Relaxed structures from a DFT study of CH4 adsorbed on bare α-Al2O3(0001)

They can include metastable forms and reference structures, such as a clean host or a free molecule. Learned potentials proposed many of the starting structures, and made any amorphous part.

A slab (Al56CH4O84), relaxed in r2SCAN+rVV10 with the first 35 atoms held:
145
Lattice="12.5758 0 0 -6.2879 10.891 0 0 0 24" pbc="T T F"
Al 0.001 0 5
Al 8.085 1.556 5
Al 3.594 3.112 5
Al -0.897 4.668 5
Al 7.187 6.224 5
Al 2.696 7.78 5
Al -1.796 9.335 5
O 11.002 0.59 5.137
O 1.299 1.069 5.137
O 3.871 1.453 5.137
O 6.511 2.146 5.137
O 9.383 2.625 5.137
O -0.621 3.009 5.137
O 2.019 3.702 5.137
O 4.892 4.181 5.137
O 7.464 4.565 5.137
O -2.472 5.258 5.137
O 0.401 5.737 5.137
O 2.972 6.121 5.137
O 5.612 6.814 5.137
O -4.091 7.293 5.137
O -1.519 7.677 5.137
O 1.121 8.369 5.137
O 3.994 8.848 5.137
O 6.565 9.233 5.137
O -3.37 9.925 5.137
O -0.498 10.404 5.137
O 2.074 10.789 5.137
Al 5.391 1.038 6.002
Al 0.899 2.594 6.002
Al 8.984 4.149 6.002
Al 4.492 5.705 6.002
Al 0.001 7.261 6.002
Al -4.49 8.817 6.002
Al 3.594 10.373 6.002
Al 2.695 0.52 6.284
Al 10.781 2.075 6.284
Al 6.289 3.631 6.284
Al 1.797 5.186 6.284
Al -2.694 6.742 6.284
Al 5.391 8.299 6.284
Al 0.899 9.854 6.284
O 4.277 0.061 7.283
O 6.792 0.561 7.282
O 9.593 0.934 7.282
O -0.216 1.618 7.279
O 2.301 2.116 7.279
O 5.102 2.491 7.282
O 7.869 3.174 7.283
O 10.381 3.674 7.278
O 0.612 4.047 7.279
O 3.382 4.733 7.278
O 5.895 5.229 7.282
O 8.695 5.602 7.282
O -1.113 6.285 7.282
O 1.403 6.785 7.283
O 4.205 7.158 7.283
O 6.972 7.841 7.282
O -3.088 8.339 7.283
O -0.287 8.713 7.283
O 2.481 9.397 7.282
O 4.997 9.896 7.282
O -4.777 10.265 7.278
Al 0.005 0.003 8.174
Al 8.085 1.557 8.178
Al 3.59 3.115 8.174
Al -0.898 4.663 8.174
Al 7.187 6.224 8.178
Al 2.696 7.78 8.178
Al -1.796 9.335 8.178
Al 5.388 1.039 8.581
Al 0.899 2.594 8.6
Al 8.984 4.15 8.581
Al 4.493 5.705 8.581
Al 0.001 7.259 8.581
Al -4.491 8.817 8.581
Al 3.596 10.374 8.581
O 8.377 0.104 9.481
O 11.175 0.477 9.479
O 1.115 0.962 9.462
O 3.883 1.66 9.479
O 6.682 2.031 9.481
O 9.2 2.535 9.483
O -0.621 3.223 9.462
O 2.204 3.596 9.462
O 4.708 4.093 9.483
O 7.477 4.771 9.481
O -2.304 5.143 9.483
O 0.216 5.644 9.479
O 2.987 6.326 9.483
O 5.784 6.7 9.481
O 8.301 7.201 9.481
O -1.505 7.883 9.481
O 1.293 8.254 9.481
O 3.809 8.758 9.481
O 6.581 9.436 9.483
O -3.2 9.811 9.483
O -0.683 10.314 9.481
Al 2.686 0.529 10.474
Al 10.794 2.079 10.474
Al 6.286 3.631 10.477
Al 1.794 5.173 10.474
Al -2.692 6.74 10.477
Al 5.392 8.302 10.477
Al 0.899 9.854 10.477
Al 0.006 0.013 10.754
Al 8.09 1.557 10.76
Al 3.581 3.11 10.754
Al -0.889 4.658 10.754
Al 7.187 6.224 10.76
Al 2.695 7.776 10.76
Al -1.798 9.339 10.76
O 6.967 0.449 11.622
O 9.611 1.143 11.624
O -0.385 1.538 11.61
O 2.456 2.009 11.609
O 5.106 2.698 11.622
O 7.684 3.08 11.623
O -2.011 3.558 11.634
O 0.627 4.234 11.609
O 3.19 4.631 11.634
O 6.068 5.115 11.624
O 8.707 5.809 11.624
O -1.295 6.185 11.622
O 1.575 6.665 11.624
O 4.216 7.366 11.623
O 6.786 7.748 11.624
O -2.914 8.226 11.624
O -0.277 8.921 11.622
O 2.296 9.302 11.622
O 5.174 9.789 11.622
O -4.769 10.482 11.634
O -2.201 10.864 11.624
Al 5.39 1.039 11.735
Al 8.986 4.149 11.73
Al 4.491 5.704 11.73
Al 0 7.26 11.735
Al -4.491 8.819 11.731
Al 3.596 10.373 11.735
Al 0.899 2.594 11.956
H 1.213 1.597 14.017
H -0.117 2.835 14.016
H 1.62 3.367 14.028
C 0.903 2.598 14.334
H 0.896 2.591 15.422

A slab (Al56CH4O84), relaxed in r2SCAN+rVV10 with the first 35 atoms held:
145
Lattice="12.5758 0 0 -6.2879 10.891 0 0 0 24" pbc="T T F"
Al 0.001 0 5
Al 8.085 1.556 5
Al 3.594 3.112 5
Al -0.897 4.668 5
Al 7.187 6.224 5
Al 2.696 7.78 5
Al -1.796 9.335 5
O 11.002 0.59 5.137
O 1.299 1.069 5.137
O 3.871 1.453 5.137
O 6.511 2.146 5.137
O 9.383 2.625 5.137
O -0.621 3.009 5.137
O 2.019 3.702 5.137
O 4.892 4.181 5.137
O 7.464 4.565 5.137
O -2.472 5.258 5.137
O 0.401 5.737 5.137
O 2.972 6.121 5.137
O 5.612 6.814 5.137
O -4.091 7.293 5.137
O -1.519 7.677 5.137
O 1.121 8.369 5.137
O 3.994 8.848 5.137
O 6.565 9.233 5.137
O -3.37 9.925 5.137
O -0.498 10.404 5.137
O 2.074 10.789 5.137
Al 5.391 1.038 6.002
Al 0.899 2.594 6.002
Al 8.984 4.149 6.002
Al 4.492 5.705 6.002
Al 0.001 7.261 6.002
Al -4.49 8.817 6.002
Al 3.594 10.373 6.002
Al 2.696 0.519 6.284
Al 10.78 2.074 6.284
Al 6.289 3.631 6.284
Al 1.798 5.187 6.284
Al -2.694 6.742 6.284
Al 5.39 8.299 6.284
Al 0.9 9.854 6.284
O 4.276 0.062 7.283
O 6.788 0.562 7.278
O 9.595 0.935 7.28
O -0.211 1.621 7.278
O 2.302 2.118 7.282
O 5.102 2.49 7.282
O 7.87 3.173 7.283
O 10.386 3.673 7.282
O 0.612 4.047 7.282
O 3.379 4.729 7.282
O 5.895 5.228 7.283
O 8.696 5.601 7.283
O -1.113 6.286 7.282
O 1.403 6.785 7.282
O 4.205 7.153 7.278
O 6.972 7.841 7.282
O -3.089 8.34 7.282
O -0.288 8.713 7.282
O 2.479 9.397 7.279
O 4.996 9.895 7.28
O -4.779 10.27 7.282
Al -0.003 0.003 8.174
Al 8.085 1.551 8.174
Al 3.594 3.112 8.178
Al -0.897 4.668 8.178
Al 7.187 6.224 8.178
Al 2.7 7.782 8.174
Al -1.796 9.336 8.178
Al 5.39 1.038 8.581
Al 0.9 2.594 8.581
Al 8.983 4.147 8.581
Al 4.492 5.705 8.581
Al 0.003 7.262 8.581
Al -4.493 8.819 8.581
Al 3.594 10.373 8.6
O 8.362 0.111 9.463
O 11.187 0.483 9.463
O 1.116 0.98 9.482
O 3.884 1.659 9.48
O 6.679 2.031 9.483
O 9.199 2.533 9.479
O -0.607 3.215 9.482
O 2.192 3.588 9.48
O 4.708 4.089 9.48
O 7.478 4.771 9.481
O -2.301 5.142 9.481
O 0.216 5.646 9.48
O 2.987 6.325 9.481
O 5.783 6.699 9.482
O 8.3 7.202 9.481
O -1.505 7.884 9.481
O 1.294 8.256 9.478
O 3.809 8.742 9.463
O 6.577 9.439 9.48
O -3.199 9.811 9.481
O -0.681 10.315 9.483
Al 2.692 0.519 10.477
Al 10.778 2.062 10.474
Al 6.291 3.628 10.477
Al 1.799 5.19 10.477
Al -2.694 6.743 10.477
Al 5.381 8.308 10.474
Al 0.913 9.857 10.473
Al 12.563 -0.001 10.755
Al 8.094 1.546 10.754
Al 3.594 3.112 10.76
Al -0.898 4.664 10.759
Al 7.184 6.227 10.76
Al 2.701 7.791 10.754
Al -1.791 9.337 10.76
O 6.973 0.446 11.635
O 9.611 1.124 11.609
O -0.402 1.521 11.631
O 2.475 2.003 11.624
O 5.115 2.697 11.624
O 7.688 3.073 11.622
O -2.018 3.554 11.624
O 0.623 4.254 11.623
O 3.194 4.636 11.624
O 6.068 5.115 11.624
O 8.706 5.81 11.622
O -1.297 6.191 11.622
O 1.581 6.677 11.621
O 4.214 7.369 11.631
O 6.782 7.752 11.624
O -2.913 8.228 11.623
O -0.27 8.923 11.624
O 2.309 9.315 11.61
O 5.15 9.789 11.613
O -4.775 10.477 11.622
O -2.196 10.86 11.623
Al 5.394 1.037 11.73
Al 0.898 2.592 11.735
Al 8.983 4.149 11.733
Al 4.492 5.707 11.737
Al 0.003 7.261 11.736
Al -4.49 8.819 11.734
Al 3.591 10.375 11.951
H 4.242 9.882 13.921
H 2.524 10.565 13.885
H 10.195 0.676 14.433
C 3.504 10.56 14.376
H 3.336 10.151 15.37

A slab (Al56CH4O84), relaxed in r2SCAN+rVV10 with the first 35 atoms held:
145
Lattice="12.5758 0 0 -6.2879 10.891 0 0 0 24" pbc="T T F"
Al 0.001 0 5
Al 8.085 1.556 5
Al 3.594 3.112 5
Al -0.897 4.668 5
Al 7.187 6.224 5
Al 2.696 7.78 5
Al -1.796 9.335 5
O 11.002 0.59 5.137
O 1.299 1.069 5.137
O 3.871 1.453 5.137
O 6.511 2.146 5.137
O 9.383 2.625 5.137
O -0.621 3.009 5.137
O 2.019 3.702 5.137
O 4.892 4.181 5.137
O 7.464 4.565 5.137
O -2.472 5.258 5.137
O 0.401 5.737 5.137
O 2.972 6.121 5.137
O 5.612 6.814 5.137
O -4.091 7.293 5.137
O -1.519 7.677 5.137
O 1.121 8.369 5.137
O 3.994 8.848 5.137
O 6.565 9.233 5.137
O -3.37 9.925 5.137
O -0.498 10.404 5.137
O 2.074 10.789 5.137
Al 5.391 1.038 6.002
Al 0.899 2.594 6.002
Al 8.984 4.149 6.002
Al 4.492 5.705 6.002
Al 0.001 7.261 6.002
Al -4.49 8.817 6.002
Al 3.594 10.373 6.002
Al 2.695 0.52 6.284
Al 10.781 2.075 6.284
Al 6.289 3.631 6.284
Al 1.797 5.186 6.284
Al -2.694 6.742 6.284
Al 5.391 8.299 6.284
Al 0.899 9.854 6.283
O 4.277 0.061 7.283
O 6.792 0.561 7.282
O 9.593 0.934 7.282
O -0.216 1.618 7.28
O 2.301 2.116 7.279
O 5.102 2.49 7.282
O 7.869 3.174 7.283
O 10.381 3.674 7.278
O 0.612 4.047 7.28
O 3.381 4.733 7.278
O 5.895 5.229 7.282
O 8.695 5.602 7.282
O -1.113 6.285 7.283
O 1.403 6.785 7.283
O 4.205 7.159 7.283
O 6.972 7.841 7.282
O -3.088 8.339 7.283
O -0.287 8.713 7.283
O 2.48 9.397 7.282
O 4.997 9.896 7.282
O -4.777 10.265 7.279
Al 0.005 0.003 8.174
Al 8.085 1.557 8.178
Al 3.591 3.115 8.174
Al -0.898 4.663 8.175
Al 7.187 6.224 8.178
Al 2.696 7.78 8.178
Al -1.795 9.335 8.178
Al 5.389 1.039 8.581
Al 0.899 2.594 8.6
Al 8.983 4.15 8.581
Al 4.493 5.705 8.581
Al 0.001 7.258 8.581
Al -4.491 8.817 8.581
Al 3.596 10.374 8.581
O 8.377 0.104 9.481
O 11.174 0.477 9.478
O 1.115 0.963 9.463
O 3.883 1.66 9.478
O 6.682 2.031 9.48
O 9.199 2.535 9.482
O -0.62 3.223 9.463
O 2.204 3.595 9.463
O 4.709 4.092 9.481
O 7.476 4.772 9.48
O -2.303 5.144 9.482
O 0.217 5.644 9.48
O 2.986 6.327 9.482
O 5.785 6.7 9.48
O 8.301 7.201 9.481
O -1.505 7.883 9.481
O 1.292 8.254 9.481
O 3.809 8.758 9.481
O 6.581 9.437 9.483
O -3.2 9.811 9.483
O -0.684 10.314 9.481
Al 2.687 0.529 10.473
Al 10.793 2.079 10.474
Al 6.285 3.631 10.477
Al 1.795 5.174 10.475
Al -2.692 6.74 10.477
Al 5.392 8.301 10.478
Al 0.899 9.854 10.477
Al 0.005 0.013 10.754
Al 8.089 1.558 10.76
Al 3.582 3.111 10.754
Al -0.889 4.657 10.755
Al 7.187 6.224 10.76
Al 2.694 7.775 10.76
Al -1.798 9.339 10.76
O 6.967 0.449 11.622
O 9.61 1.143 11.624
O -0.388 1.537 11.609
O 2.458 2.009 11.61
O 5.107 2.699 11.621
O 7.684 3.08 11.623
O -2.013 3.559 11.631
O 0.627 4.233 11.614
O 3.191 4.633 11.63
O 6.068 5.115 11.624
O 8.707 5.809 11.624
O -1.295 6.185 11.622
O 1.575 6.665 11.624
O 4.216 7.365 11.624
O 6.786 7.748 11.624
O -2.915 8.227 11.623
O -0.277 8.921 11.623
O 2.295 9.302 11.622
O 5.174 9.789 11.622
O -4.769 10.483 11.634
O -2.201 10.864 11.624
Al 5.39 1.04 11.735
Al 8.985 4.149 11.736
Al 4.491 5.704 11.738
Al 0 7.261 11.734
Al -4.491 8.82 11.731
Al 3.595 10.372 11.732
Al 0.899 2.59 11.95
H 1.333 1.603 13.863
H 0.801 3.381 13.908
C 0.773 2.389 14.384
H -0.259 2.082 14.521
H 1.276 2.53 15.339
